Relaxed structures from a DFT study of Ar on Mo's site at the 1/2⟨111⟩ edge dislocation in Mo (Im-3m)

They can include metastable forms and reference structures, such as a clean host or a free molecule. Learned potentials proposed many of the starting structures, and made any amorphous part.

The defect in the dipole's cell (ArMo608), relaxed in PBEsol with the first 421 atoms held:
609
Lattice="39.4671 0 0 0.48 30.9928 -2.5555 0 0 7.6665" pbc="T T T"
Mo 0.737 15.525 -1.279
Mo 19.166 15.548 -1.276
Mo 3.352 15.666 -1.283
Mo 16.553 15.688 -1.271
Mo 5.978 15.79 -1.285
Mo 13.926 15.808 -1.269
Mo 8.623 15.868 -1.281
Mo 11.278 15.875 -1.274
Mo 0.596 20.058 -1.292
Mo 3.249 20.169 -1.292
Mo 16.651 20.191 -1.264
Mo 5.921 20.255 -1.288
Mo 8.605 20.305 -1.281
Mo 11.294 20.31 -1.274
Mo 13.979 20.27 -1.267
Mo 39.84 24.508 -1.276
Mo 3.116 24.606 -1.279
Mo 16.776 24.633 -1.279
Mo 5.853 24.684 -1.278
Mo 8.585 24.732 -1.278
Mo 11.314 24.739 -1.277
Mo 14.043 24.704 -1.277
Mo 39.632 28.833 -1.274
Mo 2.982 28.958 -1.275
Mo 16.897 29.002 -1.282
Mo 5.782 29.067 -1.276
Mo 8.563 29.141 -1.276
Mo 14.105 29.103 -1.283
Mo 11.332 29.156 -1.281
Mo 7.921 9.15 -0.061
Mo 0.536 0.027 -0.001
Mo 17.433 0.123 -0.001
Mo 3.369 0.162 -0.002
Mo 6.193 0.287 -0.003
Mo 14.602 0.259 -0.001
Mo 8.998 0.365 -0.001
Mo 11.792 0.355 -0.001
Mo 26 4.092 0.002
Mo 28.751 4.053 -0.001
Mo 31.499 4.063 -0.003
Mo 34.255 4.121 -0.004
Mo 23.237 4.174 0.003
Mo 37.024 4.211 -0.005
Mo 0.342 4.321 -0.009
Mo 20.457 4.281 0.006
Mo 3.151 4.448 -0.015
Mo 17.654 4.41 0.012
Mo 6.005 4.602 -0.018
Mo 14.806 4.567 0.015
Mo 11.882 4.737 0
Mo 8.942 4.756 -0.001
Mo 26.061 8.509 -0.007
Mo 28.769 8.474 -0.003
Mo 31.477 8.481 0.001
Mo 34.185 8.527 0.005
Mo 23.36 8.578 -0.009
Mo 36.887 8.604 0.007
Mo 20.668 8.673 -0.008
Mo 39.581 8.703 0.005
Mo 2.783 8.817 0
Mo 17.996 8.785 -0.003
Mo 15.368 8.926 0.015
Mo 5.402 8.957 -0.021
Mo 10.372 9.237 0.008
Mo 34.122 12.977 0.009
Mo 36.768 13.08 0.011
Mo 20.845 13.179 -0.012
Mo 39.395 13.207 0.009
Mo 2.541 13.349 0.006
Mo 18.233 13.32 -0.008
Mo 5.145 13.5 0.004
Mo 15.631 13.474 -0.004
Mo 7.76 13.626 0.002
Mo 13.021 13.609 -0.001
Mo 10.391 13.67 0
Mo 39.271 17.75 -0.011
Mo 2.426 17.883 -0.013
Mo 5.066 17.995 -0.012
Mo 15.719 17.981 0.014
Mo 7.724 18.072 -0.007
Mo 10.396 18.096 0.002
Mo 13.065 18.064 0.01
Mo 39.064 22.264 -0.007
Mo 2.286 22.367 -0.008
Mo 15.813 22.448 0.007
Mo 4.986 22.452 -0.007
Mo 7.693 22.509 -0.004
Mo 10.401 22.529 0.001
Mo 13.109 22.507 0.004
Mo 38.8 26.642 0.008
Mo 2.124 26.756 0.004
Mo 4.898 26.854 0.002
Mo 7.657 26.924 0.001
Mo 10.407 26.95 0
Mo 13.156 26.926 -0.003
Mo 15.914 26.857 -0.004
Mo 35.763 30.797 -0.001
Mo 38.594 30.931 -0.001
Mo 12.836 9.119 0.058
Mo 4.847 6.682 1.25
Mo 7.726 6.818 1.226
Mo 33.362 1.905 1.274
Mo 22.242 2.038 1.281
Mo 36.157 2.006 1.274
Mo 38.969 2.127 1.272
Mo 19.421 2.17 1.283
Mo 2.33 2.26 1.269
Mo 16.58 2.319 1.285
Mo 5.179 2.408 1.269
Mo 8.033 2.543 1.271
Mo 13.721 2.477 1.281
Mo 10.875 2.571 1.279
Mo 25.12 6.316 1.276
Mo 27.85 6.268 1.276
Mo 30.578 6.262 1.276
Mo 33.309 6.298 1.277
Mo 22.385 6.396 1.278
Mo 36.044 6.367 1.277
Mo 19.643 6.496 1.283
Mo 38.785 6.46 1.275
Mo 2.066 6.567 1.267
Mo 16.886 6.612 1.296
Mo 14.068 6.742 1.31
Mo 11.056 6.852 1.3
Mo 27.882 10.699 1.27
Mo 30.571 10.69 1.277
Mo 33.258 10.725 1.284
Mo 22.534 10.842 1.262
Mo 25.2 10.752 1.264
Mo 35.934 10.801 1.29
Mo 38.594 10.906 1.29
Mo 1.764 11.03 1.288
Mo 19.887 10.957 1.265
Mo 17.268 11.093 1.27
Mo 4.369 11.178 1.281
Mo 14.681 11.264 1.281
Mo 6.945 11.353 1.271
Mo 12.107 11.42 1.286
Mo 9.524 11.462 1.274
Mo 38.463 15.43 1.279
Mo 1.608 15.573 1.275
Mo 17.425 15.642 1.284
Mo 4.225 15.71 1.271
Mo 6.857 15.822 1.271
Mo 14.804 15.772 1.287
Mo 9.509 15.879 1.276
Mo 12.163 15.86 1.284
Mo 1.477 20.097 1.264
Mo 4.138 20.201 1.263
Mo 14.872 20.248 1.29
Mo 6.814 20.276 1.27
Mo 9.502 20.311 1.276
Mo 12.19 20.302 1.284
Mo 1.288 24.542 1.279
Mo 4.029 24.635 1.277
Mo 6.765 24.704 1.276
Mo 9.495 24.739 1.278
Mo 12.223 24.732 1.278
Mo 14.953 24.684 1.278
Mo 37.745 28.743 1.284
Mo 1.106 28.876 1.282
Mo 3.917 28.997 1.28
Mo 17.833 28.961 1.272
Mo 6.712 29.097 1.28
Mo 12.255 29.145 1.275
Mo 15.033 29.074 1.272
Mo 9.486 29.154 1.278
Mo 37.95 4.246 2.55
Mo 1.275 4.361 2.545
Mo 4.096 4.495 2.539
Mo 6.971 4.659 2.537
Mo 26.964 8.493 2.55
Mo 21.564 8.639 2.547
Mo 24.26 8.552 2.547
Mo 6.254 9.014 2.521
Mo 8.748 9.203 2.507
Mo 21.718 13.135 2.542
Mo 19.102 13.271 2.546
Mo 0.676 17.796 2.544
Mo 3.303 17.923 2.542
Mo 5.95 18.025 2.544
Mo 0.491 22.3 2.548
Mo 3.185 22.398 2.547
Mo 5.887 22.475 2.549
Mo 1.48 0.072 2.554
Mo 18.378 0.075 2.554
Mo 4.312 0.206 2.554
Mo 15.544 0.216 2.554
Mo 7.13 0.321 2.553
Mo 12.727 0.331 2.556
Mo 9.93 0.373 2.554
Mo 24.16 4.143 2.558
Mo 26.917 4.074 2.557
Mo 29.666 4.051 2.554
Mo 32.417 4.078 2.552
Mo 35.176 4.148 2.552
Mo 21.386 4.243 2.561
Mo 18.592 4.365 2.566
Mo 15.761 4.51 2.57
Mo 12.871 4.684 2.567
Mo 9.923 4.78 2.555
Mo 29.671 8.472 2.554
Mo 32.38 8.492 2.558
Mo 35.087 8.55 2.561
Mo 37.787 8.635 2.562
Mo 1.008 8.739 2.56
Mo 18.882 8.746 2.551
Mo 3.665 8.86 2.552
Mo 16.235 8.876 2.562
Mo 13.665 9.045 2.599
Mo 11.18 9.222 2.593
Mo 35.006 13.008 2.566
Mo 37.646 13.12 2.566
Mo 0.801 13.253 2.564
Mo 3.409 13.399 2.561
Mo 16.498 13.422 2.551
Mo 6.015 13.547 2.559
Mo 13.892 13.569 2.553
Mo 8.635 13.652 2.557
Mo 11.269 13.661 2.556
Mo 16.6 17.945 2.569
Mo 13.952 18.041 2.567
Mo 8.614 18.086 2.55
Mo 11.287 18.092 2.56
Mo 16.712 22.421 2.562
Mo 8.596 22.52 2.553
Mo 11.304 22.526 2.557
Mo 14.012 22.491 2.56
Mo 39.732 26.682 2.562
Mo 3.05 26.791 2.558
Mo 16.837 26.826 2.55
Mo 5.819 26.882 2.557
Mo 8.574 26.938 2.556
Mo 11.323 26.948 2.554
Mo 14.074 26.907 2.552
Mo 36.706 30.841 2.555
Mo 39.539 30.976 2.555
Mo 31.511 1.86 3.83
Mo 34.292 1.935 3.829
Mo 23.177 1.997 3.836
Mo 37.092 2.045 3.829
Mo 20.364 2.124 3.837
Mo 0.443 2.17 3.827
Mo 3.277 2.308 3.824
Mo 17.53 2.267 3.84
Mo 14.674 2.425 3.839
Mo 6.132 2.458 3.825
Mo 8.98 2.568 3.826
Mo 11.822 2.555 3.837
Mo 26.031 6.296 3.831
Mo 28.759 6.262 3.831
Mo 31.488 6.269 3.831
Mo 34.22 6.318 3.832
Mo 23.297 6.366 3.832
Mo 36.957 6.397 3.832
Mo 0.233 6.494 3.828
Mo 20.558 6.461 3.835
Mo 2.987 6.605 3.816
Mo 17.809 6.572 3.845
Mo 5.788 6.724 3.801
Mo 8.73 6.847 3.791
Mo 26.093 10.73 3.821
Mo 28.778 10.691 3.827
Mo 31.467 10.697 3.834
Mo 34.152 10.747 3.842
Mo 23.421 10.809 3.817
Mo 36.823 10.834 3.845
Mo 20.767 10.916 3.819
Mo 39.476 10.945 3.845
Mo 18.138 11.045 3.824
Mo 2.636 11.076 3.842
Mo 5.231 11.236 3.833
Mo 15.54 11.203 3.832
Mo 7.805 11.399 3.826
Mo 12.967 11.376 3.841
Mo 10.387 11.468 3.835
Mo 36.719 15.337 3.837
Mo 39.334 15.478 3.833
Mo 2.48 15.62 3.828
Mo 18.296 15.595 3.837
Mo 15.679 15.732 3.841
Mo 5.101 15.752 3.825
Mo 7.739 15.848 3.828
Mo 13.045 15.837 3.841
Mo 10.394 15.881 3.835
Mo 39.184 20.016 3.82
Mo 2.362 20.134 3.819
Mo 5.028 20.23 3.821
Mo 15.762 20.221 3.846
Mo 7.709 20.293 3.827
Mo 10.398 20.313 3.834
Mo 13.085 20.288 3.841
Mo 38.925 24.473 3.838
Mo 2.202 24.575 3.833
Mo 4.942 24.661 3.832
Mo 7.675 24.72 3.832
Mo 10.405 24.741 3.833
Mo 13.133 24.72 3.833
Mo 15.864 24.66 3.832
Mo 38.689 28.789 3.839
Mo 2.045 28.918 3.836
Mo 18.771 28.919 3.827
Mo 4.851 29.034 3.835
Mo 15.964 29.04 3.828
Mo 7.638 29.122 3.835
Mo 13.179 29.128 3.829
Mo 10.409 29.159 3.832
Mo 15.018 6.695 3.86
Mo 12.106 6.833 3.881
Mo 19.324 0.027 5.11
Mo 2.425 0.117 5.11
Mo 5.254 0.248 5.109
Mo 16.488 0.17 5.109
Mo 8.065 0.348 5.109
Mo 13.663 0.298 5.111
Mo 10.86 0.369 5.109
Mo 25.081 4.116 5.113
Mo 27.834 4.061 5.111
Mo 30.582 4.054 5.108
Mo 33.335 4.097 5.107
Mo 22.313 4.207 5.115
Mo 36.099 4.179 5.106
Mo 19.526 4.322 5.119
Mo 38.878 4.283 5.103
Mo 2.211 4.403 5.099
Mo 5.047 4.546 5.093
Mo 16.71 4.458 5.126
Mo 13.843 4.626 5.127
Mo 7.948 4.712 5.099
Mo 10.895 4.772 5.108
Mo 25.16 8.528 5.103
Mo 27.866 8.482 5.106
Mo 30.574 8.474 5.11
Mo 33.283 8.508 5.114
Mo 22.462 8.607 5.102
Mo 35.988 8.576 5.117
Mo 19.774 8.708 5.104
Mo 38.685 8.668 5.117
Mo 1.898 8.776 5.114
Mo 17.114 8.829 5.112
Mo 4.54 8.907 5.101
Mo 14.512 8.981 5.139
Mo 7.095 9.082 5.061
Mo 9.574 9.234 5.087
Mo 35.888 13.042 5.121
Mo 22.594 13.093 5.096
Mo 19.972 13.224 5.099
Mo 38.521 13.163 5.121
Mo 1.672 13.3 5.119
Mo 4.277 13.45 5.115
Mo 17.365 13.37 5.104
Mo 14.762 13.523 5.107
Mo 6.886 13.59 5.114
Mo 12.146 13.64 5.111
Mo 9.513 13.667 5.112
Mo 38.4 17.703 5.101
Mo 1.55 17.84 5.099
Mo 17.478 17.906 5.124
Mo 4.184 17.96 5.098
Mo 14.837 18.013 5.123
Mo 6.836 18.051 5.101
Mo 9.504 18.094 5.109
Mo 12.177 18.081 5.118
Mo 1.388 22.334 5.103
Mo 4.085 22.426 5.103
Mo 6.79 22.494 5.105
Mo 9.499 22.527 5.11
Mo 12.207 22.519 5.113
Mo 14.913 22.471 5.117
Mo 1.196 26.72 5.116
Mo 3.974 26.824 5.113
Mo 17.761 26.792 5.105
Mo 6.739 26.905 5.112
Mo 9.491 26.947 5.111
Mo 12.239 26.94 5.108
Mo 14.993 26.884 5.107
Mo 37.65 30.886 5.111
Mo 20.75 30.972 5.11
Mo 12.011 9.179 5.168
Mo 6.746 6.771 6.35
Mo 32.435 1.88 6.385
Mo 24.11 1.959 6.391
Mo 35.223 1.969 6.385
Mo 21.304 2.08 6.392
Mo 38.03 2.085 6.383
Mo 1.385 2.214 6.382
Mo 18.477 2.218 6.394
Mo 4.227 2.357 6.38
Mo 15.628 2.372 6.396
Mo 7.084 2.505 6.384
Mo 12.77 2.521 6.391
Mo 9.927 2.575 6.386
Mo 24.209 6.34 6.387
Mo 26.94 6.28 6.386
Mo 29.668 6.26 6.387
Mo 32.398 6.281 6.387
Mo 35.132 6.341 6.387
Mo 21.472 6.427 6.389
Mo 37.871 6.428 6.387
Mo 1.149 6.53 6.381
Mo 18.727 6.533 6.397
Mo 3.913 6.644 6.367
Mo 15.956 6.653 6.412
Mo 13.098 6.794 6.433
Mo 9.837 6.851 6.375
Mo 26.987 10.712 6.378
Mo 29.674 10.688 6.385
Mo 32.363 10.709 6.392
Mo 24.31 10.779 6.374
Mo 35.044 10.772 6.399
Mo 21.649 10.878 6.373
Mo 37.71 10.868 6.401
Mo 0.888 10.987 6.401
Mo 19.011 11 6.377
Mo 3.505 11.125 6.396
Mo 16.403 11.146 6.383
Mo 6.089 11.297 6.385
Mo 13.826 11.325 6.396
Mo 8.665 11.438 6.381
Mo 11.248 11.452 6.396
Mo 37.592 15.383 6.391
Mo 29.652 19.502 -1.304
Mo 27.1 19.612 -1.298
Mo 32.251 19.603 -1.297
Mo 24.53 19.779 -1.277
Mo 34.827 19.785 -1.299
Mo 21.934 19.948 -1.268
Mo 37.432 19.928 -1.293
Mo 19.303 20.082 -1.264
Mo 25.065 24.273 -1.285
Mo 34.296 24.282 -1.262
Mo 22.271 24.423 -1.288
Mo 37.092 24.398 -1.268
Mo 19.515 24.538 -1.276
Mo 28.267 28.439 -1.271
Mo 31.102 28.434 -1.265
Mo 25.402 28.574 -1.269
Mo 33.956 28.559 -1.268
Mo 22.545 28.728 -1.277
Mo 36.804 28.699 -1.271
Mo 19.711 28.873 -1.283
Mo 31.385 24.127 -1.224
Mo 27.988 24.279 -0.994
Mo 28.857 21.811 -0.073
Mo 28.785 12.904 -0.011
Mo 31.46 12.915 0.001
Mo 23.469 13.049 -0.018
Mo 26.119 12.955 -0.015
Mo 28.803 17.322 -0.014
Mo 31.432 17.343 -0.014
Mo 26.179 17.426 -0.02
Mo 34.053 17.462 -0.017
Mo 23.571 17.567 -0.002
Mo 36.658 17.609 -0.013
Mo 20.966 17.725 0.008
Mo 18.352 17.863 0.012
Mo 31.292 21.771 0.005
Mo 26.377 21.904 -0.004
Mo 33.793 21.996 -0.008
Mo 23.827 22.114 0.004
Mo 36.399 22.145 -0.006
Mo 21.19 22.252 0
Mo 18.508 22.359 0.011
Mo 30.197 26.231 0.015
Mo 33.128 26.363 0.015
Mo 24.309 26.483 -0.003
Mo 35.989 26.512 0.012
Mo 21.483 26.631 -0.005
Mo 18.689 26.755 -0.005
Mo 30.146 30.629 0.005
Mo 27.352 30.669 0.007
Mo 32.946 30.687 0.003
Mo 24.529 30.784 0.003
Mo 21.696 30.923 0
Mo 27.197 26.351 0.061
Mo 27.951 19.547 1.248
Mo 30.542 19.516 1.247
Mo 30.587 1.849 1.277
Mo 25.041 1.925 1.283
Mo 27.819 1.854 1.282
Mo 27.906 15.138 1.264
Mo 30.564 15.112 1.27
Mo 25.264 15.215 1.263
Mo 33.215 15.182 1.279
Mo 35.845 15.296 1.28
Mo 22.643 15.352 1.269
Mo 20.034 15.498 1.277
Mo 33.122 19.65 1.263
Mo 25.372 19.703 1.275
Mo 35.695 19.832 1.261
Mo 22.795 19.897 1.284
Mo 20.182 20.041 1.291
Mo 38.306 19.973 1.261
Mo 17.537 20.156 1.292
Mo 32.406 24.177 1.283
Mo 25.98 24.262 1.28
Mo 35.24 24.32 1.296
Mo 23.186 24.381 1.273
Mo 38.012 24.434 1.282
Mo 20.43 24.501 1.276
Mo 17.689 24.603 1.278
Mo 29.207 28.429 1.295
Mo 26.349 28.539 1.301
Mo 32.05 28.473 1.289
Mo 34.906 28.603 1.285
Mo 23.493 28.681 1.279
Mo 20.655 28.826 1.275
Mo 29.134 24.185 1.357
Mo 29.671 21.705 2.443
Mo 27.213 21.858 2.445
Mo 27.008 12.931 2.542
Mo 29.677 12.902 2.548
Mo 24.351 13.015 2.538
Mo 29.674 17.327 2.547
Mo 27.044 17.37 2.537
Mo 32.31 17.375 2.541
Mo 24.442 17.516 2.55
Mo 34.926 17.507 2.544
Mo 37.528 17.657 2.544
Mo 37.285 22.186 2.545
Mo 32.35 12.927 2.56
Mo 21.835 17.672 2.56
Mo 19.226 17.82 2.567
Mo 32.13 21.853 2.565
Mo 24.698 22.049 2.552
Mo 34.655 22.049 2.558
Mo 22.077 22.21 2.565
Mo 19.405 22.324 2.563
Mo 28.225 26.259 2.611
Mo 31.191 26.264 2.56
Mo 25.257 26.445 2.555
Mo 34.092 26.417 2.568
Mo 22.424 26.584 2.554
Mo 36.933 26.557 2.566
Mo 19.617 26.716 2.551
Mo 28.288 30.644 2.566
Mo 31.077 30.638 2.563
Mo 25.473 30.738 2.56
Mo 33.884 30.721 2.558
Mo 22.643 30.873 2.558
Mo 28.742 1.844 3.837
Mo 25.97 1.894 3.839
Mo 28.792 15.12 3.821
Mo 31.447 15.134 3.826
Mo 26.142 15.18 3.818
Mo 34.094 15.214 3.835
Mo 23.514 15.304 3.822
Mo 20.903 15.449 3.83
Mo 28.809 19.525 3.798
Mo 31.395 19.564 3.814
Mo 26.253 19.658 3.828
Mo 33.967 19.722 3.822
Mo 23.662 19.831 3.833
Mo 36.562 19.882 3.817
Mo 21.062 20.002 3.849
Mo 18.421 20.119 3.846
Mo 30.611 24.094 3.806
Mo 26.861 24.218 3.759
Mo 24.124 24.341 3.826
Mo 36.173 24.36 3.845
Mo 21.348 24.457 3.836
Mo 18.602 24.572 3.832
Mo 27.305 28.476 3.85
Mo 33.006 28.511 3.844
Mo 24.447 28.626 3.847
Mo 35.857 28.652 3.841
Mo 21.599 28.778 3.831
Mo 33.371 24.243 3.856
Mo 30.16 28.417 3.851
Ar 28.174 22.459 4.959
Mo 27.896 12.915 5.099
Mo 30.569 12.905 5.108
Mo 25.234 12.983 5.095
Mo 33.236 12.952 5.117
Mo 27.919 17.342 5.096
Mo 30.559 17.323 5.094
Mo 33.182 17.417 5.096
Mo 25.304 17.457 5.101
Mo 22.703 17.62 5.113
Mo 35.792 17.559 5.099
Mo 20.098 17.773 5.121
Mo 30.433 21.667 5.066
Mo 32.911 21.949 5.117
Mo 25.544 21.954 5.075
Mo 35.519 22.103 5.105
Mo 22.988 22.158 5.115
Mo 38.167 22.223 5.104
Mo 20.292 22.289 5.121
Mo 17.616 22.392 5.119
Mo 29.218 26.194 5.133
Mo 32.169 26.316 5.148
Mo 26.241 26.362 5.123
Mo 23.367 26.536 5.11
Mo 35.045 26.468 5.125
Mo 37.87 26.601 5.121
Mo 20.548 26.675 5.106
Mo 29.216 30.628 5.117
Mo 26.416 30.696 5.118
Mo 32.01 30.657 5.116
Mo 23.587 30.829 5.114
Mo 34.825 30.76 5.112
Mo 29.664 1.843 6.391
Mo 26.895 1.871 6.394
Mo 29.678 15.111 6.378
Mo 27.025 15.156 6.372
Mo 32.333 15.153 6.386
Mo 24.392 15.263 6.378
Mo 34.971 15.254 6.391
Mo 21.773 15.4 6.383
